Relaxed surfaces of Ti19WLi9Na2B48 (R3m)

Miller indices refer to the conventional cell with roughly a = 6.0 Å, c = 75.6 Å. A slab's termination, or an adsorbate's site, needn't be the most stable one. Unless it was free, the lattice is the bulk crystal's, which may come from another functional.

A (11-26) slab (192 B, 36 Li, 8 Na, 76 Ti and 4 W atoms), relaxed in r2SCAN with the first 166 atoms held:
316
Lattice="10.4728 0 0 3.4909 25.96 0 0 0 29.5576" pbc="T T F"
Li 7.854 4.691 11.849
Li 3.491 11.112 11.834
Li 8.735 11.083 11.827
Ti 6.109 17.546 11.82
Ti 11.346 17.546 11.82
Li 2.617 4.691 11.852
Ti 3.491 24.171 11.853
Ti 8.727 24.178 11.854
B 1.746 12.525 12.172
B 5.237 12.522 12.172
B 6.982 12.517 12.17
B 10.473 12.524 12.172
B 2.618 19.113 12.196
B 4.364 19.113 12.196
B 7.855 19.113 12.196
B 9.6 19.113 12.196
B 5.236 25.743 12.229
B 6.977 25.719 12.224
B 10.478 25.719 12.224
B 12.218 25.743 12.229
Ti 3.491 14.061 12.54
Ti 8.727 14.059 12.54
W 5.236 1.313 12.596
Ti 10.473 1.332 12.6
Ti 6.109 20.682 12.572
Ti 11.346 20.682 12.572
B 5.236 15.628 12.915
B 6.982 15.627 12.915
B 10.473 15.628 12.915
B 12.218 15.628 12.915
B 4.364 22.246 12.946
B 7.855 22.247 12.946
B 9.6 22.246 12.946
B 13.091 22.247 12.946
B 1.745 2.861 12.966
B 3.495 2.894 12.974
B 6.978 2.895 12.975
B 8.727 2.861 12.967
Li 10.475 4.339 13.32
Li 5.236 4.368 13.327
Li 6.105 10.729 13.304
Li 11.342 10.732 13.29
Ti 3.491 17.194 13.29
Ti 8.727 17.194 13.29
Ti 6.109 23.819 13.323
Ti 11.346 23.819 13.323
B 2.618 12.17 13.642
B 4.364 12.173 13.642
B 7.854 12.171 13.641
B 9.6 12.173 13.642
B 5.236 18.761 13.666
B 6.982 18.761 13.666
B 10.473 18.761 13.666
B 12.218 18.761 13.666
B 4.366 25.368 13.69
B 7.852 25.366 13.698
B 9.602 25.366 13.698
B 13.089 25.368 13.69
Na 8.727 7.292 14.028
Na 1.745 7.359 14.044
Ti 6.109 13.707 14.01
Ti 11.346 13.707 14.01
Ti 3.491 20.326 14.041
Ti 8.727 20.33 14.042
Ti 2.618 0.98 14.07
Ti 7.855 0.98 14.07
Li 5.236 7.442 14.064
B 0.871 2.541 14.448
B 4.366 2.544 14.441
B 6.107 2.543 14.441
B 9.602 2.542 14.448
B 2.618 15.276 14.385
B 4.364 15.276 14.385
B 7.855 15.276 14.386
B 9.6 15.276 14.385
B 5.236 21.895 14.416
B 6.982 21.895 14.416
B 10.473 21.895 14.416
B 12.218 21.894 14.416
Li 2.617 3.987 14.789
Li 7.854 3.987 14.792
Li 3.499 10.379 14.767
Li 8.727 10.408 14.774
Ti 6.109 16.841 14.76
Ti 11.346 16.841 14.76
Ti 3.491 23.474 14.794
Ti 8.727 23.467 14.793
B 1.745 11.813 15.11
B 5.236 11.82 15.112
B 6.982 11.821 15.112
B 10.473 11.818 15.112
B 2.618 18.409 15.136
B 4.364 18.409 15.136
B 7.855 18.409 15.136
B 9.6 18.409 15.136
B 5.241 25.015 15.164
B 6.982 25.038 15.169
B 10.473 25.039 15.169
B 12.214 25.015 15.164
Ti 5.236 0.628 15.54
W 10.473 0.609 15.536
Ti 3.491 13.355 15.48
Ti 8.727 13.357 15.48
Ti 6.109 19.978 15.512
Ti 11.346 19.978 15.512
B 1.741 2.191 15.915
B 3.491 2.157 15.907
B 6.982 2.156 15.906
B 8.731 2.19 15.915
B 5.236 14.924 15.855
B 6.982 14.924 15.855
B 10.473 14.923 15.855
B 12.218 14.923 15.855
B 4.364 21.542 15.886
B 7.855 21.543 15.886
B 9.6 21.542 15.886
B 13.091 21.543 15.886
Li 6.105 10.028 16.23
Li 11.342 10.025 16.244
Ti 3.491 16.489 16.23
Ti 8.727 16.489 16.23
Li 5.238 3.635 16.261
Li 10.473 3.664 16.267
Ti 6.109 23.115 16.263
Ti 11.346 23.115 16.263
B 2.618 11.466 16.581
B 4.364 11.469 16.582
B 7.854 11.466 16.582
B 9.6 11.469 16.582
B 5.236 18.057 16.606
B 6.982 18.057 16.606
B 10.473 18.057 16.606
B 12.218 18.056 16.606
B 4.366 24.662 16.638
B 7.852 24.664 16.63
B 9.602 24.664 16.63
B 13.089 24.662 16.638
Ti 6.109 13.003 16.95
Ti 11.346 13.003 16.95
Ti 2.618 0.276 17.01
Ti 7.855 0.276 17.01
Na 3.491 6.588 16.968
Na 6.982 6.655 16.984
Li 10.473 6.738 17.004
Ti 3.491 19.626 16.982
Ti 8.727 19.622 16.981
B 2.618 14.571 17.326
B 4.364 14.572 17.326
B 7.855 14.571 17.325
B 9.6 14.572 17.326
B 0.871 1.839 17.381
B 4.366 1.838 17.388
B 6.107 1.837 17.388
B 9.602 1.839 17.381
B 5.236 21.191 17.357
B 6.982 21.19 17.356
B 10.473 21.191 17.356
B 12.218 21.191 17.356
Li 2.617 3.282 17.732
Li 7.854 3.283 17.729
Li 3.491 9.704 17.714
Li 8.735 9.674 17.707
Ti 6.109 16.137 17.7
Ti 11.346 16.137 17.701
Ti 3.491 22.763 17.733
Ti 8.727 22.769 17.735
Li 6.096 12.445 7.246
Li 11.356 12.491 7.21
B 2.705 13.616 7.83
B 4.27 13.611 7.839
B 7.944 13.598 7.84
B 9.506 13.594 7.835
Ti 6.107 15.27 8.145
Ti 11.348 15.273 8.143
Na 4.53 8.747 8.433
B 2.643 16.718 8.529
B 4.34 16.72 8.528
B 7.879 16.719 8.529
B 9.573 16.717 8.528
Li 3.496 11.838 8.926
Li 8.709 11.825 8.907
Ti 6.11 18.296 8.87
Ti 11.344 18.297 8.87
Na 5.236 2.095 9.215
B 5.245 13.289 9.182
B 6.967 13.277 9.179
B 10.485 13.264 9.173
B 12.208 13.277 9.177
B 4.332 19.829 9.282
B 7.886 19.83 9.281
B 9.569 19.83 9.281
B 13.122 19.829 9.282
Ti 3.49 14.83 9.628
Ti 8.727 14.825 9.629
Ti 6.109 21.404 9.627
Ti 11.345 21.405 9.628
Li 10.473 1.939 9.77
B 5.239 16.376 9.965
B 6.98 16.375 9.964
B 10.474 16.374 9.963
B 12.215 16.376 9.964
B 4.332 22.976 10.039
B 7.887 22.976 10.037
B 9.568 22.976 10.036
B 13.123 22.976 10.039
Na 10.508 5.332 10.206
Li 6.079 11.471 10.314
Li 11.368 11.5 10.328
Ti 3.491 17.928 10.328
Ti 8.727 17.927 10.329
Ti 6.116 24.531 10.393
Ti 11.339 24.531 10.393
B 2.625 12.905 10.69
B 4.357 12.91 10.692
B 7.859 12.888 10.686
B 9.594 12.884 10.683
B 5.239 19.49 10.705
B 6.98 19.49 10.705
B 10.475 19.491 10.705
B 12.215 19.491 10.705
B 0.857 0.144 10.78
B 4.378 0.14 10.768
B 6.095 0.14 10.768
B 9.616 0.144 10.78
Na 6.918 7.982 11.071
Ti 6.11 14.438 11.054
Ti 11.344 14.436 11.053
Ti 3.491 21.052 11.081
Ti 8.727 21.051 11.083
Ti 2.622 1.668 11.188
Ti 7.85 1.668 11.188
B 2.614 16 11.447
B 4.368 16.001 11.448
B 7.851 16 11.447
B 9.603 15.999 11.447
B 0.833 3.18 11.524
B 9.641 3.183 11.523
Li 3.525 7.988 11.482
B 5.239 22.611 11.455
B 6.981 22.607 11.454
B 10.474 22.607 11.454
B 12.216 22.611 11.455
B 4.426 3.194 11.551
B 6.046 3.196 11.552
B 1.659 11.114 17.945
B 5.322 11.111 17.944
B 6.895 11.107 17.939
B 10.558 11.113 17.946
B 2.622 17.699 18.099
B 4.36 17.699 18.099
B 7.857 17.699 18.1
B 9.598 17.699 18.1
B 5.236 24.308 18.105
B 6.987 24.29 18.1
B 10.468 24.289 18.1
B 12.218 24.308 18.105
Ti 3.491 12.729 18.427
Ti 8.729 12.729 18.426
Ti 6.108 19.263 18.478
Ti 11.346 19.264 18.478
Ti 3.491 25.867 18.473
W 8.727 25.859 18.482
B 5.262 14.226 18.761
B 6.956 14.227 18.761
B 10.499 14.226 18.761
B 12.192 14.226 18.761
B 4.359 20.819 18.847
B 7.857 20.818 18.843
B 9.598 20.818 18.843
B 13.096 20.819 18.847
B 1.744 1.437 18.868
B 8.729 1.437 18.868
B 3.489 1.462 18.872
B 6.983 1.463 18.872
Li 5.235 2.833 19.226
Li 10.473 2.817 19.228
Ti 3.491 15.783 19.177
Ti 8.728 15.784 19.178
Ti 6.107 22.388 19.228
Ti 11.348 22.388 19.228
B 5.269 17.349 19.513
B 6.947 17.348 19.516
B 10.507 17.349 19.516
B 12.185 17.349 19.513
B 4.367 23.916 19.569
B 7.856 23.905 19.589
B 9.598 23.905 19.589
B 13.087 23.916 19.569
Ti 3.491 18.914 19.926
Ti 8.727 18.91 19.931
Ti 6.114 25.468 19.909
Ti 11.34 25.469 19.909
B 5.267 20.504 20.278
B 6.956 20.487 20.273
B 10.499 20.487 20.273
B 12.188 20.505 20.278
B 0.873 1.049 20.355
B 9.6 1.049 20.355
B 4.366 1.073 20.392
B 6.107 1.073 20.392
Li 2.586 2.422 20.712
Li 7.887 2.421 20.712
Ti 3.491 22.034 20.667
Ti 8.727 22.003 20.675
B 6.966 23.597 21.019
B 10.489 23.597 21.02
B 5.256 23.651 21.082
B 12.198 23.651 21.082
W 3.491 25.08 21.294
Ti 8.728 25.016 21.407
B 3.382 0.655 21.715
B 7.09 0.654 21.716
B 1.78 0.494 21.781
B 8.692 0.494 21.781
Li 5.236 1.76 22.391
Li 10.473 1.628 22.491

A (11-23) slab (192 B, 36 Li, 8 Na, 76 Ti and 4 W atoms), relaxed in r2SCAN with the first 112 atoms held:
316
Lattice="10.4728 0 0 -1.7455 25.4264 0 0 0 26.8272" pbc="T T F"
Ti 0.873 17.769 11.338
Ti 6.109 17.769 11.338
Ti 0 5.314 11.369
W 5.236 5.295 11.367
B -0.873 19.371 11.53
B 2.618 19.371 11.53
B 4.364 19.371 11.53
B 7.855 19.371 11.53
B 1.745 6.875 11.556
B 3.495 6.909 11.56
B 6.978 6.91 11.56
B 8.727 6.875 11.556
Li 0.002 8.384 11.736
Li 5.236 8.414 11.74
Ti 0.873 20.969 11.721
Ti 6.109 20.969 11.721
B -0.873 22.569 11.913
B 2.618 22.57 11.913
B 4.364 22.569 11.913
B 7.855 22.57 11.913
Na 8.727 11.399 12.098
Na 1.745 11.468 12.106
Li 5.236 11.553 12.116
Ti 0.873 24.172 12.105
Ti 6.109 24.172 12.105
B 0.873 0.342 12.296
B 4.364 0.343 12.296
B 6.109 0.342 12.296
B 9.6 0.343 12.296
Ti 2.618 1.948 12.488
Ti 7.855 1.948 12.488
Li 3.499 14.551 12.475
Li 8.727 14.581 12.478
B 0.875 3.529 12.673
B 4.361 3.528 12.682
B 6.112 3.528 12.681
B 9.598 3.529 12.673
B 0 16.021 12.651
B 1.745 16.015 12.65
B 5.236 16.022 12.651
B 6.982 16.023 12.651
Ti 3.491 17.59 12.839
Ti 8.727 17.591 12.839
Ti 2.618 5.135 12.87
Ti 7.855 5.135 12.87
B 0 19.191 13.031
B 1.745 19.19 13.03
B 5.236 19.191 13.031
B 6.982 19.191 13.031
B 0.871 6.729 13.064
B 4.366 6.73 13.057
B 6.107 6.73 13.057
B 9.602 6.73 13.064
Li 2.617 8.205 13.236
Li 7.854 8.204 13.239
Ti 3.491 20.79 13.222
Ti 8.727 20.79 13.222
B 0 22.39 13.414
B 1.745 22.389 13.414
B 5.236 22.39 13.414
B 6.982 22.39 13.414
Ti 3.491 23.992 13.605
Ti 8.727 23.988 13.605
B 1.745 0.163 13.797
B 3.491 0.163 13.797
B 6.982 0.164 13.797
B 8.727 0.162 13.797
Ti 0 1.775 13.99
Ti 5.236 1.769 13.989
Li 0.869 14.37 13.983
Li 6.105 14.372 13.969
B 1.75 3.349 14.178
B 8.723 3.349 14.178
B 3.491 3.373 14.181
B 6.982 3.373 14.181
B -0.873 15.843 14.152
B 2.618 15.841 14.151
B 4.364 15.843 14.152
B 7.854 15.841 14.152
Ti 0.873 17.41 14.34
Ti 6.109 17.41 14.34
W 0 4.936 14.368
Ti 5.236 4.955 14.371
B -0.873 19.011 14.531
B 2.618 19.011 14.532
B 4.364 19.011 14.531
B 7.855 19.011 14.531
B 3.491 6.516 14.558
B 6.982 6.515 14.557
B 8.731 6.55 14.562
B 1.741 6.55 14.562
Li 5.238 8.025 14.738
Li 0 8.054 14.742
Ti 0.873 20.61 14.723
Ti 6.109 20.61 14.723
B -0.873 22.21 14.915
B 2.618 22.21 14.915
B 4.364 22.21 14.914
B 7.855 22.21 14.915
Na 3.491 11.04 15.099
Na 6.982 11.108 15.108
Li 0 11.193 15.118
Ti 0.873 23.812 15.106
Ti 6.109 23.812 15.106
B -0.873 25.409 15.297
B 2.618 25.41 15.298
B 4.364 25.409 15.298
B 7.855 25.41 15.298
Ti 2.618 1.589 15.49
Ti 7.855 1.589 15.49
Li 3.491 14.221 15.48
Li 8.735 14.191 15.477
B 0.1 23.121 7.549
B 1.639 23.122 7.549
Ti 3.48 24.791 7.664
Ti 8.742 24.795 7.668
B 7.004 0.836 7.803
B 8.7 0.845 7.807
B 1.767 0.913 7.83
B 3.473 0.897 7.83
Li 0.872 15.306 7.793
Li 6.105 15.343 7.768
Ti -0.003 2.499 7.993
Ti 5.243 2.465 7.98
B 1.767 4.142 8.166
B 3.476 4.069 8.202
B 6.999 4.067 8.197
B 8.709 4.139 8.166
B -0.961 16.577 8.228
B 2.707 16.574 8.231
B 4.269 16.569 8.229
B 7.95 16.566 8.229
Ti 5.234 5.557 8.346
Ti 0.872 18.23 8.345
Ti 6.109 18.252 8.343
Li 0.001 8.416 8.352
W 0.002 5.593 8.472
B 1.779 7.024 8.49
B 8.695 7.02 8.491
Li 5.245 8.49 8.495
B 3.381 7.173 8.628
B 7.093 7.16 8.631
B -0.903 19.752 8.556
B 2.647 19.754 8.557
B 4.344 19.771 8.555
B 7.874 19.77 8.555
Ti 0.872 21.282 8.686
Ti 6.11 21.329 8.723
B -0.948 22.928 8.813
B 2.691 22.931 8.813
B 4.398 23.019 8.911
B 7.821 23.019 8.91
Na 3.357 11.504 8.978
Na 7.001 11.671 9.069
Ti 6.11 24.522 9.12
Ti 0.872 24.58 9.098
B 0.865 0.721 9.29
B 4.37 0.716 9.293
B 6.114 0.707 9.285
B 9.599 0.711 9.281
Ti 7.857 2.295 9.441
Li -0.026 11.888 9.397
Ti 2.616 2.313 9.453
Li 3.489 14.91 9.513
Li 8.733 14.898 9.51
B 4.367 3.857 9.65
B 6.111 3.859 9.65
B 0.009 16.409 9.602
B 1.736 16.409 9.602
B 5.247 16.409 9.594
B 6.971 16.407 9.593
B 0.875 3.868 9.67
B 9.594 3.868 9.67
Ti 2.627 5.442 9.895
Ti 7.848 5.437 9.9
Ti 3.495 18.002 9.858
Ti 8.723 18 9.86
B 0.876 7.025 10.034
B 9.596 7.027 10.034
B 4.367 7.063 10.008
B 6.107 7.061 10.008
B -0.003 19.559 10.023
B 1.747 19.559 10.023
B 5.238 19.575 10.021
B 6.981 19.574 10.02
Li 2.583 8.502 10.211
Li 7.886 8.509 10.2
Ti 3.503 21.164 10.194
Ti 8.715 21.165 10.195
B -0.003 22.744 10.381
B 1.748 22.744 10.38
B 5.236 22.759 10.394
B 6.982 22.759 10.394
Ti 3.484 24.346 10.605
Ti 8.734 24.351 10.606
B 1.744 0.54 10.801
B 3.493 0.535 10.802
B 6.979 0.514 10.795
B 8.73 0.519 10.794
Li 0.869 14.744 10.931
Li 6.11 14.739 10.935
Ti -0.003 2.125 10.999
Ti 5.24 2.126 11.001
B -0.88 16.211 11.141
B 2.625 16.207 11.141
B 4.357 16.213 11.139
B 7.861 16.214 11.139
B 1.744 3.715 11.177
B 3.495 3.693 11.176
B 6.979 3.691 11.175
B 8.728 3.713 11.177
B 0.879 3.152 15.688
B 4.357 3.152 15.674
B 6.116 3.153 15.674
B 9.593 3.153 15.687
B 0.006 15.675 15.667
B 1.738 15.677 15.667
B 5.243 15.673 15.663
B 6.977 15.667 15.663
Ti 2.616 4.758 15.884
Ti 7.856 4.757 15.884
Ti 3.488 17.246 15.853
Ti 8.73 17.243 15.853
B 5.234 18.838 16.021
B 6.985 18.838 16.021
B -0.005 18.858 16.029
B 1.75 18.858 16.029
B 0.866 6.347 16.062
B 4.37 6.346 16.069
B 6.103 6.346 16.068
B 9.607 6.349 16.063
Ti 3.495 20.448 16.215
Ti 8.723 20.448 16.215
Li 2.616 7.796 16.285
Li 7.85 7.786 16.273
B -0.001 22.041 16.434
B 1.746 22.041 16.434
B 5.234 22.054 16.446
B 6.984 22.054 16.446
Ti 3.477 23.63 16.622
Ti 8.741 23.632 16.626
B 0.002 25.225 16.818
B 1.744 25.219 16.817
B 5.233 25.231 16.815
B 6.984 25.235 16.815
Li 0.866 14.016 16.947
Ti 0.003 1.389 17.023
Ti 5.233 1.395 17.011
Li 6.111 14.015 16.951
B 1.746 2.98 17.203
B 3.487 2.955 17.194
B 6.986 2.955 17.193
B 8.727 2.981 17.203
B -0.88 15.51 17.208
B 2.626 15.509 17.207
B 4.353 15.514 17.207
B 7.866 15.511 17.207
Ti 0 4.541 17.346
Ti 0.873 17.127 17.347
Ti 6.108 17.105 17.333
W 5.237 4.519 17.354
B -0.871 18.679 17.538
B 2.616 18.679 17.538
B 4.359 18.675 17.53
B 7.859 18.675 17.531
B 1.757 6.116 17.612
B 3.492 6.133 17.608
B 6.982 6.132 17.605
B 8.716 6.118 17.609
Li 0.004 7.634 17.698
Li 5.241 7.648 17.726
Ti 6.109 20.232 17.723
Ti 0.872 20.286 17.708
B -0.842 21.788 17.915
B 2.587 21.788 17.915
Na 8.673 10.618 17.968
Li 5.239 11.036 17.971
B 4.292 21.885 18.013
B 7.925 21.885 18.014
Na 1.768 10.891 18.131
Ti 0.871 23.485 18.107
Ti 6.111 23.525 18.141
B -0.895 25.032 18.277
B 2.644 25.033 18.275
B 4.326 25.052 18.273
B 7.89 25.052 18.273
Ti 2.621 1.202 18.5
Ti 7.852 1.21 18.501
B 1.653 15.341 18.572
B 5.326 15.332 18.579
B 6.892 15.339 18.581
B 0.089 15.351 18.581
B 0.851 2.801 18.672
B 4.384 2.795 18.674
B 6.087 2.794 18.676
B 9.624 2.801 18.675
Li 3.496 13.995 18.662
Li 8.727 14.018 18.689
Ti 2.632 4.287 18.869
Ti 7.839 4.29 18.868
Ti 3.496 16.984 18.853
Ti 8.724 16.984 18.854
B 6.027 5.948 18.993
B 0.783 5.973 18.976
B 4.452 5.957 18.989
B 9.69 5.971 18.974
B 5.254 18.501 18.999
B 6.963 18.5 18.999
B 0.022 18.56 19.023
B 1.723 18.56 19.023
Ti 3.5 20.039 19.163
Ti 8.717 20.038 19.163
B 5.338 21.68 19.279
B 6.879 21.68 19.279
Li 2.637 7.184 19.434
Li 7.836 7.177 19.438

A (11-29) slab (192 B, 36 Li, 8 Na, 76 Ti and 4 W atoms), relaxed in r2SCAN with the first 120 atoms held:
316
Lattice="10.4728 0 0 -1.7455 26.8258 0 0 0 26.201" pbc="T T F"
B 0.871 3.992 11.011
B 4.366 3.995 11.004
B 6.107 3.995 11.004
B 9.602 3.993 11.011
Na 1.745 8.825 11.137
Na 8.727 8.76 11.114
Ti 0.873 22.229 11.134
Ti 6.109 22.229 11.134
Li 5.236 8.906 11.166
B 1.75 0.449 11.34
B 8.723 0.448 11.34
B 3.491 0.471 11.348
B 6.982 0.471 11.348
B -0.873 13.654 11.266
B 2.618 13.651 11.265
B 4.364 13.654 11.266
B 7.854 13.652 11.264
Li 2.617 5.392 11.508
Li 7.854 5.391 11.511
Ti 3.491 18.683 11.466
Ti 8.727 18.683 11.466
B -0.873 23.743 11.678
B 2.618 23.743 11.678
B 4.364 23.743 11.678
B 7.855 23.744 11.678
Ti 0.873 15.139 11.799
Ti 6.109 15.139 11.799
W 0 1.952 11.881
Ti 5.236 1.971 11.887
B 0 20.2 12.011
B 1.745 20.2 12.011
B 5.236 20.2 12.011
B 6.982 20.199 12.011
Li 3.499 11.747 12.187
Li 8.727 11.776 12.197
Ti 0.873 25.265 12.225
Ti 6.109 25.265 12.225
B -0.873 16.657 12.344
B 2.618 16.657 12.344
B 4.364 16.657 12.344
B 7.855 16.656 12.344
B 6.982 3.45 12.418
B 1.741 3.483 12.43
B 3.491 3.45 12.419
B 8.731 3.482 12.43
Ti 3.491 21.714 12.555
Ti 8.727 21.718 12.557
B 0 13.14 12.687
B 1.745 13.135 12.686
B 5.236 13.142 12.688
B 6.982 13.143 12.688
B -0.87 26.762 12.767
B 2.616 26.765 12.759
B 4.366 26.764 12.759
B 7.852 26.762 12.767
Li 0 4.908 12.942
Li 5.238 4.88 12.932
Ti 0.873 18.172 12.889
Ti 6.109 18.172 12.889
B 0 23.233 13.101
B 1.746 23.232 13.1
B 5.236 23.232 13.101
B 6.982 23.232 13.101
Ti 3.491 14.628 13.222
Ti 8.727 14.629 13.222
Ti 2.618 1.46 13.31
Ti 7.855 1.46 13.31
B -0.873 19.688 13.434
B 2.618 19.689 13.434
B 4.364 19.688 13.434
B 7.855 19.689 13.434
Li 0.869 11.234 13.616
Li 6.105 11.238 13.603
Ti 3.491 24.76 13.649
Ti 8.727 24.754 13.647
B 0.871 2.972 13.849
B 9.602 2.973 13.85
B 0 16.145 13.767
B 1.745 16.145 13.767
B 5.236 16.146 13.767
B 6.982 16.146 13.767
B 4.366 2.971 13.856
B 6.107 2.97 13.856
Na 3.491 7.738 13.959
Na 6.982 7.803 13.982
Li 0 7.883 14.011
Ti 0.873 21.207 13.979
Ti 6.109 21.207 13.979
B 2.618 12.63 14.11
B 4.364 12.632 14.111
B 7.854 12.629 14.11
B 9.6 12.632 14.111
B 0 26.275 14.194
B 1.741 26.252 14.185
B 5.241 26.252 14.185
B 6.982 26.275 14.194
Ti 3.491 17.661 14.311
Ti 8.727 17.661 14.311
Li 2.617 4.369 14.357
Li 7.854 4.37 14.353
B -0.873 22.721 14.523
B 2.618 22.721 14.523
B 4.364 22.721 14.523
B 7.855 22.721 14.523
Ti 0.873 14.117 14.644
Ti 6.109 14.117 14.644
Ti 0 0.948 14.732
W 5.236 0.93 14.726
B 0 19.178 14.856
B 1.745 19.177 14.856
B 5.236 19.178 14.856
B 6.982 19.177 14.856
Li 8.735 10.725 15.032
Li 3.491 10.754 15.042
Ti 0.873 24.243 15.07
Ti 6.109 24.243 15.07
B -0.873 15.634 15.19
B 2.618 15.634 15.19
B 4.364 15.634 15.19
B 7.855 15.634 15.189
Li 0.006 5.24 6.197
B 0.092 25.287 7.543
B 1.653 25.296 7.543
Ti 3.491 16.737 7.636
Ti 8.729 16.737 7.635
Ti 2.64 3.454 7.704
Ti 7.828 3.454 7.701
Li 0.877 13.731 7.685
Li 6.1 13.699 7.703
B -0.981 21.73 7.876
B 2.728 21.731 7.876
B 4.278 21.762 7.873
B 7.943 21.759 7.872
Ti -1.721 26.8 8.045
B 0.838 4.783 8.092
B 4.423 4.774 8.112
B 6.043 4.767 8.1
B 9.635 4.78 8.087
B 0.033 18.152 8.098
B 1.713 18.153 8.1
B 5.271 18.153 8.097
B 6.948 18.152 8.097
Ti 3.472 26.803 8.053
Li 2.632 6.189 8.33
Li 7.83 6.188 8.31
Na 3.422 9.698 8.328
Ti 0.873 23.26 8.294
Ti 6.11 23.26 8.334
Na 6.959 9.903 8.383
B 1.764 1.525 8.52
B 3.5 1.515 8.527
B 6.98 1.481 8.507
B 8.699 1.485 8.492
B -0.909 14.841 8.465
B 2.656 14.843 8.466
B 4.328 14.846 8.468
B 7.891 14.842 8.464
Ti 3.497 19.7 8.593
Ti 8.722 19.699 8.594
B -0.934 24.767 8.752
B 2.68 24.766 8.751
B 4.392 24.837 8.861
B 7.825 24.843 8.86
Ti 0.873 16.193 8.976
Ti 6.11 16.188 8.975
Ti -0.002 2.918 9.09
W 5.236 2.9 9.107
B 0.012 21.22 9.1
B 1.734 21.219 9.099
B 5.25 21.23 9.11
B 6.969 21.23 9.111
Li 3.503 12.889 9.313
Li 8.728 12.887 9.309
Ti 0.878 26.329 9.394
Ti 6.105 26.285 9.386
B 1.738 4.419 9.537
B 8.732 4.413 9.531
B 6.978 4.45 9.549
B -0.873 17.703 9.503
B 2.618 17.704 9.503
B 4.365 17.704 9.502
B 7.854 17.703 9.502
B 3.494 4.458 9.552
Ti 3.504 22.775 9.736
Ti 8.714 22.772 9.737
B -0.01 14.2 9.805
B 1.756 14.199 9.804
B 5.227 14.207 9.811
B 6.992 14.202 9.808
B 4.36 0.941 9.929
B 6.117 0.935 9.921
B 9.588 0.949 9.893
B 0.882 0.958 9.904
Li -0.001 5.822 9.944
Li 5.236 5.868 9.952
Ti 0.873 19.19 10.015
Ti 6.109 19.196 10.014
B -0.001 24.254 10.236
B 1.746 24.255 10.236
B 5.237 24.266 10.249
B 6.983 24.265 10.249
Ti 3.49 15.678 10.431
Ti 8.728 15.677 10.429
Ti 2.62 2.479 10.488
Ti 7.852 2.465 10.473
B -0.873 20.713 10.568
B 2.619 20.713 10.567
B 4.363 20.714 10.572
B 7.856 20.715 10.573
Li 0.873 12.29 10.731
Li 6.107 12.279 10.731
Ti 3.488 25.774 10.797
Ti 8.729 25.784 10.799
B 0 17.178 10.931
B 1.746 17.178 10.932
B 5.237 17.178 10.931
B 6.981 17.177 10.931
B 1.746 2.422 15.27
B 3.493 2.441 15.277
B 6.981 2.448 15.277
B 8.727 2.427 15.271
Ti 3.494 20.683 15.413
Ti 8.725 20.682 15.413
B 0.007 12.141 15.541
B 1.737 12.135 15.549
B 5.245 12.134 15.549
B 6.974 12.132 15.539
B -0.871 25.735 15.612
B 2.618 25.722 15.62
B 4.363 25.726 15.627
B 7.851 25.737 15.617
Ti 0.872 17.165 15.723
Ti 6.11 17.152 15.709
Li 0.003 3.802 15.777
Li 5.227 3.812 15.793
B -0.002 22.193 15.954
B 1.745 22.194 15.958
B 5.236 22.205 15.97
B 6.985 22.204 15.967
Ti 2.617 0.412 16.109
Ti 7.855 0.418 16.11
Ti 3.491 13.636 16.12
Ti 8.727 13.627 16.096
Li 0.839 10.223 16.342
B -0.866 18.66 16.293
B 2.612 18.661 16.293
B 4.366 18.655 16.289
B 7.853 18.654 16.288
Li 6.132 10.223 16.365
Ti 3.478 23.684 16.46
Ti 8.739 23.695 16.486
B -0.007 15.138 16.619
B 1.747 15.14 16.616
B 5.234 15.138 16.614
B 6.988 15.135 16.617
B 0.873 1.922 16.707
B 4.361 1.913 16.739
B 6.111 1.91 16.739
B 9.603 1.924 16.708
Li 5.225 6.93 16.706
Na 1.64 6.887 16.837
Ti 6.11 20.121 16.814
Ti 0.872 20.169 16.813
B 2.633 11.609 17.016
B 4.348 11.614 17.018
B 7.869 11.621 16.996
B 9.581 11.621 16.995
Ti 3.491 16.67 17.148
Ti 8.728 16.661 17.147
B 0.028 25.235 17.103
B 1.741 25.229 17.092
B 5.239 25.242 17.108
B 6.956 25.243 17.111
Li 2.605 3.265 17.198
Li 7.874 3.256 17.201
B -0.84 21.616 17.346
B 2.586 21.611 17.346
B 4.302 21.688 17.45
B 7.918 21.686 17.45
Ti 0.873 13.172 17.518
Ti 6.107 13.177 17.518
W 8.734 26.699 17.5
Ti 3.479 26.688 17.562
B 0.016 18.118 17.701
B 1.729 18.121 17.702
B 5.246 18.088 17.682
B 6.973 18.087 17.682
Ti 0.867 23.195 17.877
Ti 6.114 23.198 17.907
B 1.779 1.251 18.049
B 8.697 1.254 18.048
B 3.379 1.362 18.024
B 7.095 1.355 18.021
B -0.897 14.702 18.039
B 2.647 14.707 18.024
B 4.337 14.706 18.022
B 7.877 14.702 18.038
Li 3.5 9.874 18.124
Na 8.703 9.288 18.173
B 1.601 11.108 18.169
B 5.378 11.121 18.179
Ti 8.707 19.647 18.165
Ti 3.51 19.654 18.163
B 0.081 11.184 18.26
B 6.897 11.196 18.266
B 2.697 24.675 18.338
B 4.257 24.707 18.336
B -0.949 24.758 18.352
B 7.945 24.779 18.354
Ti 0.88 16.111 18.477
Ti 6.101 16.116 18.472
B 5.332 21.17 18.654
B 6.888 21.169 18.656
Li 5.233 2.426 18.801
Li 0.003 2.32 18.86
Li 8.726 12.65 18.925
